Relaxed structures: Pm-3n Cr3Si(100) on Fm-3m ZrN(100)

5 cells of Cr3Si(100) on 9 of ZrN(100), with [02-1] along [011]; the film is strained by −2.7% and −2.7% in the plane and +1.3% along its normal. The learned potential PET-MAD placed the film on the substrate, for up to three pairs of terminations. DFT then relaxed up to 6 Å on each side of the interface, with the rest of the substrate held and the rest of the film rigid, and the same atoms of each slab alone.

The interface (90 Cr, 54 N, 30 Si and 54 Zr atoms), relaxed in r2SCAN+rVV10:
228
Lattice="9.716 0 0 0 9.716 0 0 0 40.32" pbc="T T F"
N 0.004 0.001 7.187
N 3.243 0.001 7.187
N 6.482 0.001 7.187
N 0.004 3.24 7.187
N 3.243 3.24 7.187
N 6.482 3.24 7.187
N 0.004 6.478 7.187
N 3.243 6.478 7.187
N 6.482 6.478 7.187
Zr 1.621 1.62 7.391
Zr 4.859 1.62 7.391
Zr 8.098 1.62 7.391
Zr 1.621 4.858 7.391
Zr 4.859 4.858 7.391
Zr 8.098 4.858 7.391
Zr 1.621 8.097 7.391
Zr 4.859 8.097 7.391
Zr 8.098 8.097 7.391
N 1.621 1.619 9.542
N 4.86 1.619 9.542
N 8.099 1.619 9.542
N 1.621 4.857 9.542
N 4.86 4.857 9.542
N 8.099 4.857 9.542
N 1.621 8.096 9.542
N 4.86 8.096 9.542
N 8.099 8.096 9.542
Zr 0 3.237 9.575
Zr 3.238 3.237 9.575
Zr 6.477 3.237 9.575
Zr 0 6.476 9.575
Zr 3.238 6.476 9.575
Zr 6.477 6.476 9.575
Zr 0 9.715 9.575
Zr 3.238 9.715 9.575
Zr 6.477 9.715 9.575
N 0 0 11.852
N 3.239 0 11.852
N 6.477 0 11.852
Zr 1.619 1.619 11.852
Zr 4.858 1.619 11.852
Zr 8.097 1.619 11.852
N 0 3.239 11.852
N 3.239 3.239 11.852
N 6.477 3.239 11.852
Zr 1.619 4.858 11.852
Zr 4.858 4.858 11.852
Zr 8.097 4.858 11.852
N 0 6.477 11.852
N 3.239 6.477 11.852
N 6.477 6.477 11.852
Zr 1.619 8.097 11.852
Zr 4.858 8.097 11.852
Zr 8.097 8.097 11.852
Zr 0 0 14.142
Zr 3.239 0 14.142
Zr 6.477 0 14.142
N 1.619 1.619 14.142
N 4.858 1.619 14.142
N 8.097 1.619 14.142
Zr 0 3.239 14.142
Zr 3.239 3.239 14.142
Zr 6.477 3.239 14.142
N 1.619 4.858 14.142
N 4.858 4.858 14.142
N 8.097 4.858 14.142
Zr 0 6.477 14.142
Zr 3.239 6.477 14.142
Zr 6.477 6.477 14.142
N 1.619 8.097 14.142
N 4.858 8.097 14.142
N 8.097 8.097 14.142
Zr 4.863 1.64 16.401
Zr 8.099 4.864 16.39
Zr 1.608 8.079 16.39
Zr 4.869 8.079 16.394
N 3.248 9.71 16.432
N 9.708 0.014 16.501
Zr 1.626 1.62 16.453
Zr 8.081 1.63 16.462
N 0.004 3.228 16.494
N 3.23 3.245 16.502
N 6.466 3.257 16.47
Zr 1.614 4.847 16.476
Zr 4.839 4.873 16.455
N 0.001 6.467 16.466
N 3.234 6.471 16.492
N 6.482 6.489 16.475
Zr 8.123 8.101 16.464
N 6.486 9.714 16.479
N 8.08 4.868 18.527
N 1.634 8.072 18.528
N 4.855 1.626 18.561
N 4.889 8.099 18.588
Zr 3.322 9.607 18.628
N 1.692 1.566 18.672
N 8.002 1.629 18.693
N 1.602 4.782 18.73
N 4.805 4.972 18.688
N 8.155 8.142 18.716
Zr 6.426 0.023 18.829
Zr 9.583 3.203 18.827
Zr 6.407 3.359 18.782
Zr 0.018 6.447 18.824
Zr 6.573 6.534 18.829
Zr 3.27 3.225 18.938
Zr 3.169 6.516 18.908
Zr 0.072 9.712 18.889
Cr 2.254 1.095 20.539
Cr 7.451 1.841 20.601
Cr 5.017 5.376 20.606
Cr 1.135 4.553 20.657
Cr 8.471 8.088 20.661
Si 4.845 1.19 21.601
Si 0.899 9.007 21.605
Si 8.866 3.315 21.68
Si 6.691 6.963 21.687
Cr 4.834 8.501 21.7
Cr 6.848 4.551 21.805
Si 2.993 5.168 21.819
Cr 8.751 5.693 21.788
Cr 0.976 6.613 21.807
Cr 2.884 7.572 21.839
Cr 8.698 0.726 21.923
Cr 0.907 1.774 21.922
Cr 2.958 2.75 21.879
Cr 4.909 3.559 21.9
Cr 6.756 9.428 21.88
Cr 2.878 0.259 22.833
Cr 6.846 2.171 22.894
Cr 1.009 4.197 22.942
Cr 4.868 6.053 22.922
Cr 8.705 8.028 22.932
Cr 0.483 0.254 24.044
Cr 5.328 0.253 24.021
Cr 8.271 4.144 24.041
Cr 7.285 6.093 24.042
Si 3.889 8.033 24.021
Cr 6.309 8.027 24.038
Cr 1.438 8.051 24.034
Si 7.762 0.254 24.1
Si 1.962 2.204 24.075
Cr 4.391 2.178 24.05
Cr 9.23 2.22 24.073
Cr 3.409 4.15 24.09
Si 5.844 4.147 24.073
Cr 2.427 6.107 24.076
Si 9.714 6.092 24.054
Cr 2.917 0.242 25.149
Cr 6.797 2.21 25.172
Cr 0.974 4.155 25.2
Cr 4.852 6.097 25.191
Cr 8.742 8.023 25.19
Cr 8.738 0.743 26.326
Si 4.857 1.231 26.325
Cr 0.976 1.719 26.324
Cr 2.908 2.686 26.326
Si 8.744 3.174 26.325
Cr 4.863 3.662 26.324
Cr 6.794 4.629 26.326
Si 2.914 5.117 26.325
Cr 8.749 5.605 26.324
Cr 0.965 6.572 26.326
Si 6.801 7.06 26.325
Cr 2.92 7.548 26.324
Cr 4.851 8.516 26.326
Si 0.971 9.004 26.325
Cr 6.806 9.491 26.324
Cr 2.914 0.261 27.456
Cr 6.801 2.204 27.456
Cr 0.971 4.147 27.456
Cr 4.857 6.09 27.456
Cr 8.744 8.033 27.456
Cr 0.484 0.263 28.572
Cr 5.344 0.257 28.572
Si 7.772 0.261 28.578
Si 1.942 2.204 28.578
Cr 4.37 2.206 28.572
Cr 9.23 2.2 28.572
Cr 3.401 4.144 28.572
Si 5.829 4.147 28.578
Cr 8.257 4.149 28.572
Si -0.001 6.09 28.578
Cr 2.427 6.092 28.572
Cr 7.287 6.087 28.572
Cr 1.458 8.03 28.572
Si 3.886 8.034 28.578
Cr 6.314 8.036 28.572
Cr 2.914 0.26 29.729
Cr 6.801 2.203 29.729
Cr 0.971 4.147 29.729
Cr 4.857 6.09 29.729
Cr 8.744 8.033 29.729
Cr 8.714 0.731 30.836
Si 4.858 1.232 30.78
Cr 1 1.732 30.834
Cr 2.884 2.674 30.836
Si 8.744 3.175 30.78
Cr 4.886 3.675 30.834
Cr 6.771 4.617 30.836
Si 2.914 5.118 30.78
Cr 8.773 5.618 30.834
Cr 0.941 6.56 30.836
Si 6.801 7.062 30.78
Cr 2.943 7.561 30.834
Cr 4.827 8.504 30.836
Si 0.971 9.005 30.78
Cr 6.83 9.505 30.834
Cr 2.915 0.26 32.121
Cr 6.802 2.203 32.121
Cr 0.972 4.147 32.121
Cr 4.859 6.09 32.121
Cr 8.745 8.033 32.121
Cr 5.356 0.227 32.914
Cr 0.469 0.287 32.916
Cr 4.355 2.23 32.916
Cr 9.243 2.17 32.914
Cr 3.413 4.113 32.914
Cr 8.242 4.173 32.916
Cr 2.412 6.116 32.916
Cr 7.3 6.057 32.914
Cr 1.47 8 32.914
Cr 6.298 8.06 32.916
Si 7.77 0.259 33.174
Si 1.941 2.203 33.174
Si 5.827 4.146 33.174
Si 9.713 6.089 33.174
Si 3.884 8.032 33.174

The strained slab of Pm-3n Cr3Si(100) alone (90 Cr and 30 Si atoms), relaxed in r2SCAN+rVV10:
120
Lattice="9.716 0 0 0 9.716 0 0 0 25.6" pbc="T T F"
Cr 2.897 0.299 6.618
Cr 6.774 2.264 6.614
Cr 0.956 4.179 6.616
Cr 4.849 6.114 6.621
Cr 8.742 8.046 6.615
Si 4.845 1.264 7.493
Si 8.73 3.208 7.494
Si 2.899 5.151 7.495
Si 6.788 7.097 7.494
Si 0.956 9.04 7.494
Cr 8.715 0.764 7.647
Cr 0.973 1.768 7.645
Cr 2.888 2.704 7.648
Cr 4.857 3.713 7.645
Cr 6.772 4.653 7.644
Cr 8.745 5.653 7.649
Cr 0.946 6.595 7.649
Cr 4.828 8.534 7.65
Cr 2.915 7.598 7.652
Cr 6.798 9.538 7.65
Cr 2.9 0.295 8.716
Cr 6.786 2.237 8.711
Cr 0.957 4.181 8.713
Cr 4.844 6.122 8.718
Cr 8.731 8.066 8.713
Cr 0.476 0.287 9.841
Cr 5.325 0.302 9.842
Cr 4.362 2.229 9.842
Cr 9.211 2.244 9.841
Cr 3.382 4.188 9.842
Cr 8.25 4.172 9.842
Cr 2.42 6.116 9.843
Cr 7.268 6.132 9.842
Cr 1.438 8.075 9.843
Cr 6.306 8.059 9.843
Si 7.759 0.294 9.888
Si 1.928 2.239 9.889
Si 5.817 4.178 9.889
Si 9.702 6.124 9.89
Si 3.872 8.068 9.892
Cr 2.9 0.295 11.029
Cr 6.788 2.236 11.028
Cr 0.957 4.181 11.028
Cr 4.844 6.123 11.029
Cr 8.73 8.068 11.028
Cr 8.724 0.778 12.137
Si 4.844 1.266 12.136
Cr 0.963 1.753 12.135
Cr 2.894 2.721 12.137
Si 8.73 3.209 12.136
Cr 4.849 3.697 12.135
Cr 6.781 4.664 12.137
Si 2.901 5.152 12.136
Cr 8.736 5.64 12.135
Cr 0.951 6.607 12.137
Si 6.787 7.095 12.136
Cr 2.906 7.583 12.135
Cr 4.838 8.55 12.137
Si 0.957 9.038 12.136
Cr 6.793 9.526 12.135
Cr 2.901 0.295 13.267
Cr 6.787 2.239 13.267
Cr 0.957 4.182 13.267
Cr 4.844 6.125 13.267
Cr 8.73 8.068 13.267
Cr 0.47 0.298 14.383
Cr 5.33 0.292 14.383
Si 7.758 0.295 14.389
Si 1.929 2.239 14.389
Cr 4.357 2.241 14.383
Cr 9.217 2.235 14.383
Cr 3.387 4.178 14.383
Si 5.815 4.182 14.389
Cr 8.243 4.184 14.383
Cr 2.414 6.127 14.383
Cr 7.274 6.121 14.383
Si 9.702 6.125 14.389
Cr 1.444 8.065 14.383
Si 3.872 8.068 14.389
Cr 6.3 8.07 14.383
Cr 2.901 0.295 15.54
Cr 6.787 2.238 15.54
Cr 0.957 4.181 15.54
Cr 4.844 6.125 15.54
Cr 8.73 8.068 15.54
Cr 8.7 0.765 16.647
Si 4.844 1.267 16.591
Cr 0.986 1.766 16.645
Cr 2.871 2.709 16.647
Si 8.73 3.21 16.591
Cr 4.873 3.71 16.645
Cr 6.757 4.652 16.647
Si 2.901 5.153 16.591
Cr 8.759 5.653 16.645
Cr 0.927 6.595 16.647
Si 6.787 7.096 16.591
Cr 2.93 7.596 16.645
Cr 4.814 8.538 16.647
Si 0.958 9.04 16.591
Cr 6.816 9.539 16.645
Cr 2.902 0.295 17.931
Cr 6.788 2.238 17.931
Cr 0.959 4.181 17.931
Cr 4.845 6.125 17.931
Cr 8.731 8.068 17.931
Cr 0.455 0.322 18.727
Cr 5.343 0.262 18.725
Cr 9.229 2.205 18.725
Cr 4.341 2.265 18.727
Cr 3.4 4.148 18.725
Cr 8.228 4.208 18.727
Cr 7.286 6.091 18.725
Cr 2.398 6.151 18.727
Cr 1.456 8.035 18.725
Cr 6.285 8.094 18.727
Si 7.757 0.294 18.985
Si 1.927 2.237 18.985
Si 5.813 4.181 18.985
Si 9.7 6.124 18.985
Si 3.87 8.067 18.985

The interface (90 Cr, 54 N, 30 Si and 54 Zr atoms), relaxed in r2SCAN+rVV10:
228
Lattice="9.716 0 0 0 9.716 0 0 0 40.32" pbc="T T F"
N 0.004 0.001 6.984
N 3.243 0.001 6.984
N 6.482 0.001 6.984
N 0.004 3.24 6.984
N 3.243 3.24 6.984
N 6.482 3.24 6.984
N 0.004 6.478 6.984
N 3.243 6.478 6.984
N 6.482 6.478 6.984
Zr 1.621 1.62 7.188
Zr 4.859 1.62 7.188
Zr 8.098 1.62 7.188
Zr 1.621 4.858 7.188
Zr 4.859 4.858 7.188
Zr 8.098 4.858 7.188
Zr 1.621 8.097 7.188
Zr 4.859 8.097 7.188
Zr 8.098 8.097 7.188
N 1.621 1.619 9.339
N 4.86 1.619 9.339
N 8.099 1.619 9.339
N 1.621 4.857 9.339
N 4.86 4.857 9.339
N 8.099 4.857 9.339
N 1.621 8.096 9.339
N 4.86 8.096 9.339
N 8.099 8.096 9.339
Zr 0 3.237 9.372
Zr 3.238 3.237 9.372
Zr 6.477 3.237 9.372
Zr 0 6.476 9.372
Zr 3.238 6.476 9.372
Zr 6.477 6.476 9.372
Zr 0 9.715 9.372
Zr 3.238 9.715 9.372
Zr 6.477 9.715 9.372
N 0 0 11.649
N 3.239 0 11.649
N 6.477 0 11.649
Zr 1.619 1.619 11.649
Zr 4.858 1.619 11.649
Zr 8.097 1.619 11.649
N 0 3.239 11.649
N 3.239 3.239 11.649
N 6.477 3.239 11.649
Zr 1.619 4.858 11.649
Zr 4.858 4.858 11.649
Zr 8.097 4.858 11.649
N 0 6.477 11.649
N 3.239 6.477 11.649
N 6.477 6.477 11.649
Zr 1.619 8.097 11.649
Zr 4.858 8.097 11.649
Zr 8.097 8.097 11.649
Zr 0 0 13.939
Zr 3.239 0 13.939
Zr 6.477 0 13.939
N 1.619 1.619 13.939
N 4.858 1.619 13.939
N 8.097 1.619 13.939
Zr 0 3.239 13.939
Zr 3.239 3.239 13.939
Zr 6.477 3.239 13.939
N 1.619 4.858 13.939
N 4.858 4.858 13.939
N 8.097 4.858 13.939
Zr 0 6.477 13.939
Zr 3.239 6.477 13.939
Zr 6.477 6.477 13.939
N 1.619 8.097 13.939
N 4.858 8.097 13.939
N 8.097 8.097 13.939
Zr 4.835 1.612 16.211
Zr 8.076 1.616 16.205
Zr 1.625 4.858 16.208
Zr 4.858 4.858 16.199
Zr 8.092 4.859 16.208
Zr 1.641 8.1 16.205
Zr 4.882 8.104 16.211
N 0 0 16.273
N 3.224 0.004 16.291
Zr 1.633 1.655 16.274
N 0 3.241 16.288
N 6.458 3.229 16.258
N 3.243 3.254 16.329
N 0.001 6.476 16.288
N 3.259 6.487 16.258
N 6.473 6.462 16.329
Zr 8.084 8.061 16.274
N 6.493 9.712 16.291
N 4.826 1.563 18.367
N 8.112 1.622 18.37
N 8.044 4.823 18.36
N 1.673 4.894 18.36
N 1.606 8.095 18.37
N 4.891 8.154 18.368
N 1.581 1.68 18.54
Zr 6.453 3.152 18.538
Zr 3.264 6.565 18.538
N 8.136 8.036 18.541
Zr 0.001 0 18.599
Zr 9.622 3.251 18.632
Zr 0.095 6.465 18.632
Zr 3.262 0.027 18.664
Zr 6.455 9.69 18.665
Zr 3.178 3.343 18.832
Zr 6.54 6.374 18.833
N 4.859 4.858 18.94
Cr 1.52 1.778 20.588
Cr 8.2 7.94 20.59
Si 3.904 1.92 21.133
Cr 5.379 3.888 21.056
Si 7.807 3.89 21.074
Si 1.913 5.828 21.074
Cr 4.341 5.83 21.056
Si 5.816 7.799 21.134
Si 0.002 0.001 21.245
Cr 7.288 0.046 21.316
Cr 6.364 1.913 21.26
Cr 0.503 3.882 21.256
Cr 9.217 5.836 21.257
Cr 3.356 7.805 21.26
Cr 2.432 9.674 21.317
Cr 4.861 0.002 22.134
Cr 8.765 1.969 22.145
Cr 2.891 3.883 22.085
Cr 6.83 5.836 22.085
Cr 0.958 7.751 22.145
Si 4.861 4.86 23.291
Cr 0.991 0.482 23.424
Cr 2.929 1.448 23.385
Cr 4.87 2.446 23.372
Si 1.003 2.88 23.356
Cr 6.805 3.424 23.358
Cr 8.752 4.375 23.388
Cr 0.969 5.345 23.389
Cr 2.916 6.296 23.358
Si 8.718 6.84 23.356
Cr 4.851 7.274 23.372
Cr 6.793 8.271 23.384
Cr 8.73 9.237 23.425
Si 6.8 0.991 23.463
Si 2.922 8.728 23.464
Cr 2.921 3.89 24.421
Cr 6.8 5.83 24.421
Cr 4.861 0.002 24.474
Cr 8.76 1.958 24.46
Cr 0.962 7.762 24.46
Si 0.003 0.002 25.644
Si 3.889 1.951 25.626
Cr 0.492 3.886 25.624
Cr 5.339 3.899 25.627
Si 7.771 3.894 25.629
Si 1.95 5.826 25.629
Cr 4.383 5.821 25.627
Cr 9.229 5.834 25.624
Si 5.833 7.769 25.626
Cr 2.433 0.006 25.661
Cr 1.46 1.953 25.653
Cr 6.317 1.957 25.657
Cr 3.404 7.763 25.657
Cr 8.261 7.767 25.653
Cr 7.288 9.713 25.661
Cr 4.861 0.002 26.775
Cr 8.747 1.945 26.775
Cr 2.917 3.888 26.775
Cr 6.804 5.832 26.775
Cr 0.974 7.775 26.775
Cr 0.969 0.485 27.907
Si 6.805 0.973 27.905
Cr 2.924 1.461 27.904
Cr 4.855 2.428 27.907
Si 0.975 2.916 27.905
Cr 6.81 3.404 27.904
Cr 8.742 4.372 27.907
Si 4.862 4.859 27.905
Cr 0.981 5.347 27.904
Cr 2.912 6.315 27.907
Si 8.748 6.803 27.905
Cr 4.867 7.291 27.904
Cr 6.799 8.258 27.907
Si 2.918 8.746 27.905
Cr 8.753 9.234 27.904
Cr 4.862 0.001 28.995
Cr 8.748 1.944 28.995
Cr 2.919 3.887 28.995
Cr 6.805 5.83 28.995
Cr 0.976 7.774 28.995
Si 0.004 0.002 30.129
Si 3.89 1.945 30.129
Si 7.776 3.888 30.129
Si 1.947 5.831 30.129
Si 5.833 7.775 30.129
Cr 7.285 0.01 30.166
Cr 6.323 1.935 30.167
Cr 1.455 1.953 30.166
Cr 0.494 3.878 30.167
Cr 5.342 3.897 30.166
Cr 4.38 5.821 30.167
Cr 9.228 5.84 30.166
Cr 3.398 7.783 30.166
Cr 8.267 7.765 30.167
Cr 2.437 9.708 30.167
Cr 4.861 0.002 31.323
Cr 8.747 1.945 31.323
Cr 2.918 3.888 31.323
Cr 6.804 5.831 31.323
Cr 0.974 7.774 31.323
Cr 0.903 0.452 32.394
Cr 2.986 1.495 32.392
Cr 4.789 2.395 32.394
Cr 6.872 3.438 32.392
Cr 8.676 4.338 32.394
Cr 1.043 5.381 32.392
Cr 2.846 6.281 32.394
Cr 4.929 7.324 32.392
Cr 6.733 8.225 32.394
Cr 8.816 9.268 32.392
Si 6.805 0.975 32.474
Si 0.975 2.918 32.474
Si 4.862 4.861 32.474
Si 8.748 6.804 32.474
Si 2.918 8.747 32.474
Cr 4.864 -0.001 33.376
Cr 8.75 1.943 33.376
Cr 2.92 3.886 33.376
Cr 6.807 5.829 33.376
Cr 0.977 7.772 33.376

The strained slab of Pm-3n Cr3Si(100) alone (90 Cr and 30 Si atoms), relaxed in r2SCAN+rVV10:
120
Lattice="9.716 0 0 0 9.716 0 0 0 25.6" pbc="T T F"
Si 0.006 0.003 6.564
Si 3.893 1.946 6.564
Si 7.779 3.889 6.564
Si 1.95 5.833 6.564
Si 5.836 7.776 6.564
Cr 7.281 0.013 6.854
Cr 6.334 1.936 6.854
Cr 1.452 1.956 6.854
Cr 0.504 3.88 6.854
Cr 5.338 3.9 6.854
Cr 4.391 5.823 6.854
Cr 9.225 5.843 6.854
Cr 3.395 7.786 6.854
Cr 8.277 7.766 6.854
Cr 2.447 9.709 6.854
Cr 4.864 0.003 7.689
Cr 8.751 1.946 7.689
Cr 2.921 3.889 7.689
Cr 6.808 5.833 7.689
Cr 0.978 7.776 7.689
Cr 0.963 0.482 8.945
Cr 2.936 1.467 8.946
Cr 4.849 2.426 8.945
Cr 6.823 3.41 8.946
Cr 8.736 4.369 8.945
Cr 0.993 5.353 8.946
Cr 2.906 6.312 8.945
Cr 4.88 7.297 8.946
Cr 6.793 8.255 8.945
Cr 8.766 9.24 8.946
Si 6.808 0.975 9.009
Si 0.978 2.918 9.009
Si 4.864 4.861 9.009
Si 8.751 6.804 9.009
Si 2.921 8.748 9.009
Cr 4.864 0.003 10.04
Cr 8.751 1.946 10.04
Cr 2.921 3.89 10.04
Cr 6.808 5.833 10.04
Cr 0.978 7.776 10.04
Si 0.006 0.003 11.205
Cr 2.437 0 11.239
Cr 7.292 0.006 11.239
Cr 1.462 1.949 11.239
Si 3.893 1.947 11.205
Cr 6.323 1.943 11.239
Cr 0.494 3.887 11.239
Cr 5.349 3.892 11.239
Si 7.779 3.89 11.205
Si 1.95 5.833 11.205
Cr 4.38 5.83 11.239
Cr 9.235 5.836 11.239
Cr 3.405 7.779 11.239
Si 5.836 7.776 11.205
Cr 8.267 7.773 11.239
Cr 4.864 0.003 12.362
Cr 8.751 1.947 12.362
Cr 2.921 3.89 12.362
Cr 6.807 5.833 12.362
Cr 0.978 7.776 12.362
Cr 0.972 0.486 13.493
Si 6.808 0.974 13.492
Cr 2.927 1.462 13.491
Cr 4.859 2.43 13.493
Si 0.979 2.918 13.492
Cr 6.814 3.405 13.491
Cr 8.745 4.373 13.493
Si 4.865 4.861 13.492
Cr 0.984 5.349 13.491
Cr 2.916 6.316 13.493
Si 8.751 6.804 13.492
Cr 4.87 7.292 13.491
Cr 6.802 8.259 13.493
Si 2.922 8.747 13.492
Cr 8.757 9.235 13.491
Cr 4.865 0.002 14.582
Cr 8.752 1.945 14.582
Cr 2.922 3.889 14.582
Cr 6.809 5.832 14.582
Cr 0.979 7.775 14.582
Si 0.007 0.003 15.716
Si 3.893 1.946 15.716
Si 7.78 3.889 15.716
Si 1.95 5.833 15.716
Si 5.837 7.776 15.716
Cr 7.288 0.011 15.752
Cr 6.327 1.936 15.754
Cr 1.459 1.955 15.752
Cr 0.497 3.88 15.754
Cr 5.345 3.898 15.752
Cr 4.384 5.823 15.754
Cr 9.232 5.841 15.752
Cr 3.402 7.784 15.752
Cr 8.27 7.766 15.754
Cr 2.44 9.709 15.754
Cr 4.864 0.003 16.909
Cr 8.751 1.946 16.909
Cr 2.921 3.889 16.909
Cr 6.808 5.832 16.909
Cr 0.978 7.776 16.909
Cr 0.906 0.453 17.981
Cr 2.99 1.496 17.979
Cr 4.793 2.396 17.981
Cr 6.876 3.439 17.979
Cr 8.679 4.34 17.981
Cr 1.046 5.383 17.979
Cr 2.85 6.283 17.981
Cr 4.933 7.326 17.979
Cr 6.736 8.226 17.981
Cr 8.819 9.269 17.979
Si 6.808 0.976 18.06
Si 0.979 2.919 18.06
Si 4.865 4.862 18.06
Si 8.752 6.805 18.06
Si 2.922 8.749 18.06
Cr 4.867 0.001 18.963
Cr 8.754 1.944 18.963
Cr 2.924 3.887 18.963
Cr 6.81 5.83 18.963
Cr 0.981 7.774 18.963
